Relaxed surfaces of Na4UO5 (I4/m)

Miller indices refer to the conventional cell with roughly a = 7.5 Å, c = 4.6 Å. A slab's termination, or an adsorbate's site, needn't be the most stable one. Unless it was free, the lattice is the bulk crystal's, which may come from another functional.

A (110) slab (12 Na, 15 O and 3 U atoms), relaxed in r2SCAN+rVV10:
30
Lattice="4.6244 0 0 2.3122 5.2474 0 0 0 30.0978" pbc="T T F"
Na 4.624 1.383 7.809
O 2.312 0.996 8.04
Na 2.312 3.134 8.817
O 4.624 3.444 8.87
O 4.624 0.012 9.754
U 4.624 5.245 9.771
O 2.312 1.784 10.752
Na 4.624 2.078 10.96
O 4.624 4.309 11.571
Na 2.312 4.14 11.888
Na 2.312 1.1 12.948
O 4.624 0.937 13.255
Na 4.624 3.155 13.934
O 2.312 3.459 14.111
U 0 0 15.049
O 2.312 0 15.049
O 4.624 1.788 15.986
Na 2.312 2.093 16.164
O 2.312 4.31 16.842
Na 4.624 4.147 17.15
Na 4.624 1.108 18.21
O 2.312 0.938 18.527
Na 2.312 3.169 19.138
O 4.624 3.464 19.346
U 2.312 0.003 20.326
O 2.312 5.235 20.343
O 2.312 1.803 21.228
Na 4.624 2.114 21.28
O 4.624 4.251 22.057
Na 2.312 3.865 22.288

A (001) slab (20 Na, 25 O and 5 U atoms), relaxed in r2SCAN+rVV10:
50
Lattice="7.4209 0 0 0 7.4209 0 0 0 24.6687" pbc="T T F"
O 5.517 0.584 7.639
O 0.584 1.904 7.639
O 6.837 5.517 7.639
O 1.904 6.837 7.639
U 0 0 7.731
Na 3.04 1.502 7.69
Na 5.919 3.04 7.69
Na 1.502 4.381 7.69
Na 4.381 5.919 7.69
O 3.71 3.71 7.917
O 0 0 9.952
Na 5.13 0.68 10.016
O 3.083 1.746 10.02
Na 0.68 2.291 10.016
O 5.674 3.083 10.02
U 3.71 3.71 10.031
O 1.746 4.338 10.02
Na 6.741 5.13 10.016
O 4.338 5.674 10.02
Na 2.291 6.741 10.016
U 0 0 12.334
O 5.511 0.598 12.334
Na 3.013 1.445 12.334
O 0.598 1.91 12.334
Na 5.976 3.013 12.334
O 3.71 3.71 12.334
Na 1.445 4.408 12.334
O 6.823 5.511 12.334
Na 4.408 5.976 12.334
O 1.91 6.823 12.334
O 3.083 1.746 14.648
O 5.674 3.083 14.648
U 3.71 3.71 14.637
O 1.746 4.338 14.648
O 4.338 5.674 14.648
O 0 0 14.717
Na 5.13 0.68 14.653
Na 0.68 2.291 14.653
Na 6.741 5.13 14.653
Na 2.291 6.741 14.653
O 3.71 3.71 16.751
U 0 0 16.937
O 5.517 0.584 17.03
Na 3.04 1.502 16.979
O 0.584 1.904 17.03
Na 5.919 3.04 16.979
Na 1.502 4.381 16.979
O 6.837 5.517 17.03
Na 4.381 5.919 16.979
O 1.904 6.837 17.03
